Relaxed structures: I4/mmm Cs2HgO2(101) on P4/nmm PrOBr(001)

3 cells of Cs2HgO2(101) on 6 of PrOBr(001), with [1-1-1] along [100]; the film is strained by +4.0% and −2.4% in the plane and +0.3% along its normal. The learned potential PET-MAD placed the film on the substrate, for up to three pairs of terminations. DFT then relaxed up to 6 Å on each side of the interface, with the rest of the substrate held and the rest of the film rigid, and the same atoms of each slab alone.

The interface (36 Br, 30 Cs, 15 Hg, 66 O and 36 Pr atoms), relaxed in r2SCAN+rVV10:
183
Lattice="-8.2046 0 0 -4.1023 -12.3069 0 0 0 56" pbc="T T F"
Br -10.255 -12.305 6.522
Br -6.153 -12.305 6.522
Br -10.255 -8.202 6.522
Br -6.153 -8.202 6.522
Br -6.153 -4.1 6.522
Br -2.051 -4.1 6.522
Pr -8.2 -10.257 8.125
Pr -4.098 -10.257 8.125
Pr -8.2 -6.154 8.125
Pr -4.098 -6.154 8.125
Pr -8.2 -2.052 8.125
Pr -4.098 -2.052 8.125
O -12.3 -12.305 9.34
O -8.198 -12.305 9.34
O -10.251 -10.255 9.338
O -6.149 -10.255 9.338
O -8.198 -8.203 9.34
O -4.095 -8.203 9.34
O -10.251 -6.153 9.338
O -6.149 -6.153 9.338
O -8.198 -4.101 9.34
O -4.095 -4.101 9.34
O -6.149 -2.05 9.338
O -2.046 -2.05 9.338
Pr -10.256 -12.305 10.558
Pr -6.154 -12.305 10.558
Pr -10.256 -8.202 10.558
Pr -6.154 -8.202 10.558
Pr -6.154 -4.1 10.558
Pr -2.051 -4.1 10.558
Br -8.205 -10.256 12.067
Br -4.102 -10.256 12.067
Br -8.205 -6.153 12.067
Br -4.102 -6.153 12.067
Br -8.205 -2.051 12.067
Br -4.102 -2.051 12.067
Br -10.256 -8.205 14.079
Br -6.153 -8.205 14.079
Br -6.153 -4.102 14.079
Br -2.051 -4.102 14.079
Br -6.153 0 14.079
Br -2.051 0 14.079
Pr -8.205 -10.256 15.571
Pr -4.102 -10.256 15.571
Pr -8.205 -6.153 15.571
Pr -4.102 -6.153 15.571
Pr -8.205 -2.051 15.571
Pr -4.102 -2.051 15.571
O -10.256 -10.256 16.757
O -6.153 -10.256 16.757
O -8.205 -8.205 16.757
O -4.102 -8.205 16.757
O -6.153 -6.153 16.757
O -2.051 -6.153 16.757
O -8.205 -4.102 16.757
O -4.102 -4.102 16.757
O -6.153 -2.051 16.757
O -2.051 -2.051 16.757
O -4.102 0 16.757
O 0 0 16.757
Pr -10.256 -8.205 17.942
Pr -6.153 -8.205 17.942
Pr -6.153 -4.102 17.942
Pr -2.051 -4.102 17.942
Pr -6.153 0 17.942
Pr -2.051 0 17.942
Br -8.205 -10.256 19.434
Br -4.102 -10.256 19.434
Br -8.205 -6.153 19.434
Br -4.102 -6.153 19.434
Br -8.205 -2.051 19.434
Br -4.102 -2.051 19.434
Br -10.256 -8.205 21.447
Br -6.153 -8.205 21.447
Br -6.153 -4.102 21.447
Br -2.051 -4.102 21.447
Br -6.153 0 21.447
Br -2.051 0 21.447
Pr -8.202 -10.255 22.95
Pr -4.106 -10.261 22.959
Pr -4.109 -6.162 22.954
Pr -8.197 -6.149 22.956
Pr -8.2 -2.051 22.962
Pr -4.105 -2.058 22.951
O -10.255 -10.26 24.134
O -8.199 -8.203 24.135
O -4.109 -8.21 24.147
O -2.052 -6.156 24.126
O -4.108 -4.111 24.139
O -2.052 -2.053 24.135
O -4.102 -0.004 24.133
O -6.156 -10.258 24.151
O -6.152 -6.156 24.16
O -8.197 -4.101 24.151
O -6.149 -2.055 24.154
O -8.204 -0.001 24.156
Pr -10.24 -12.304 25.332
Pr -10.249 -8.205 25.316
Pr -6.161 -8.209 25.346
Pr -2.059 -4.108 25.318
Pr -2.066 -0.006 25.332
Pr -6.144 -4.105 25.35
Br -8.231 -10.255 26.931
Br -4.098 -10.246 26.936
Br -8.236 -6.162 26.929
Br -4.064 -6.169 26.948
Br -8.216 -2.051 26.921
Br -4.072 -2.073 26.939
Cs -10.544 -8.193 29.957
Cs -9.23 -4.087 30.021
Cs -11.915 -12.295 30.076
O -7.978 -8.86 30.906
O -6.634 -4.763 30.863
O -5.241 -0.657 30.929
Hg -6.109 -9.35 31.189
Hg -4.773 -5.281 31.164
Hg -3.38 -1.165 31.222
O -2.891 -5.813 31.546
O -4.218 -9.854 31.558
O -1.495 -1.689 31.596
Cs -9.624 -10.609 32.685
Cs -8.271 -6.525 32.672
Cs -6.886 -2.441 32.686
Cs -5.175 -11.89 33.946
Cs -3.812 -7.788 33.928
Cs -2.454 -3.698 33.946
O -9.237 -8.38 34.848
O -7.873 -4.287 34.849
O -6.503 -0.18 34.846
Hg -7.46 -9.038 35.386
Hg -6.092 -4.936 35.386
Hg -4.725 -0.834 35.386
O -5.75 -9.824 36.001
O -4.383 -5.721 36.001
O -3.016 -1.619 36.001
Cs -11.017 -10.235 36.776
Cs -9.65 -6.133 36.776
Cs -8.282 -2.031 36.776
Cs -6.505 -11.621 38.18
Cs -5.138 -7.518 38.18
Cs -3.771 -3.416 38.18
O -11.776 -12.031 38.956
O -10.409 -7.929 38.956
O -9.041 -3.826 38.956
Hg -8.694 -8.702 39.572
Hg -7.326 -4.599 39.572
Hg -5.959 -0.497 39.572
O -6.984 -9.487 40.188
O -5.617 -5.385 40.188
O -4.249 -1.283 40.188
Cs -4.046 -9.899 40.962
Cs -2.679 -5.797 40.962
Cs -1.311 -1.694 40.962
Cs -7.739 -11.284 42.366
Cs -6.372 -7.182 42.366
Cs -5.004 -3.08 42.366
O -4.805 -11.695 43.142
O -3.438 -7.592 43.142
O -2.07 -3.49 43.142
Hg -9.927 -8.365 43.758
Hg -8.56 -4.263 43.758
Hg -7.192 -0.161 43.758
O -8.218 -9.151 44.374
O -6.85 -5.049 44.374
O -5.483 -0.946 44.374
Cs -5.429 -9.662 45.279
Cs -4.062 -5.559 45.279
Cs -2.695 -1.457 45.279
Cs -9.209 -10.961 46.546
Cs -7.842 -6.859 46.546
Cs -6.474 -2.757 46.546
O -6.417 -11.635 47.711
O -5.05 -7.533 47.711
O -3.682 -3.431 47.711
Hg -4.531 -12.179 48.058
Hg -3.164 -8.077 48.058
Hg -1.796 -3.975 48.058
O -9.508 -8.612 48.311
O -8.141 -4.51 48.311
O -6.774 -0.407 48.311
Cs -6.946 -9.219 49.329
Cs -5.578 -5.117 49.329
Cs -4.211 -1.014 49.329

The strained slab of I4/mmm Cs2HgO2(101) alone (30 Cs, 15 Hg and 30 O atoms), relaxed in r2SCAN+rVV10:
75
Lattice="-8.2046 0 0 -4.1023 -12.3069 0 0 0 33.6" pbc="T T F"
Cs -10.503 -8.23 7.138
Cs -9.137 -4.128 7.138
Cs -7.769 -0.025 7.138
O -7.957 -8.879 8.133
O -6.591 -4.776 8.133
O -5.223 -0.674 8.133
Hg -6.089 -9.391 8.38
Hg -4.722 -5.289 8.379
Hg -3.354 -1.187 8.38
O -4.194 -9.92 8.692
O -2.827 -5.818 8.691
O -1.459 -1.716 8.691
Cs -9.621 -10.633 9.881
Cs -8.253 -6.53 9.881
Cs -6.885 -2.428 9.881
Cs -5.17 -11.895 11.124
Cs -3.801 -7.791 11.121
Cs -2.434 -3.69 11.122
O -9.24 -8.385 12.056
O -7.872 -4.283 12.056
O -6.505 -0.181 12.056
Hg -7.461 -9.039 12.595
Hg -6.094 -4.936 12.595
Hg -4.727 -0.834 12.595
O -5.752 -9.824 13.211
O -4.385 -5.722 13.211
O -3.017 -1.62 13.211
Cs -11.019 -10.236 13.986
Cs -9.651 -6.134 13.986
Cs -8.284 -2.031 13.986
Cs -6.507 -11.621 15.389
Cs -5.14 -7.519 15.389
Cs -3.772 -3.417 15.389
O -11.778 -12.032 16.165
O -10.41 -7.929 16.165
O -9.043 -3.827 16.165
Hg -8.695 -8.702 16.781
Hg -7.328 -4.6 16.781
Hg -5.96 -0.498 16.781
O -6.986 -9.488 17.397
O -5.618 -5.386 17.397
O -4.251 -1.283 17.397
Cs -4.048 -9.899 18.172
Cs -2.68 -5.797 18.172
Cs -1.313 -1.695 18.172
Cs -7.741 -11.285 19.575
Cs -6.373 -7.183 19.575
Cs -5.006 -3.08 19.575
O -4.807 -11.695 20.351
O -3.439 -7.593 20.351
O -2.072 -3.491 20.351
Hg -9.929 -8.366 20.967
Hg -8.561 -4.264 20.967
Hg -7.194 -0.161 20.967
O -8.219 -9.152 21.583
O -6.852 -5.049 21.583
O -5.484 -0.947 21.583
Cs -5.431 -9.662 22.488
Cs -4.064 -5.56 22.488
Cs -2.696 -1.458 22.488
Cs -9.211 -10.962 23.755
Cs -7.843 -6.86 23.755
Cs -6.476 -2.757 23.755
O -6.419 -11.636 24.921
O -5.052 -7.534 24.921
O -3.684 -3.431 24.921
Hg -4.533 -12.18 25.267
Hg -3.165 -8.078 25.267
Hg -1.798 -3.975 25.267
O -9.51 -8.612 25.521
O -8.143 -4.51 25.521
O -6.775 -0.408 25.521
Cs -6.947 -9.22 26.538
Cs -5.58 -5.117 26.538
Cs -4.213 -1.015 26.538
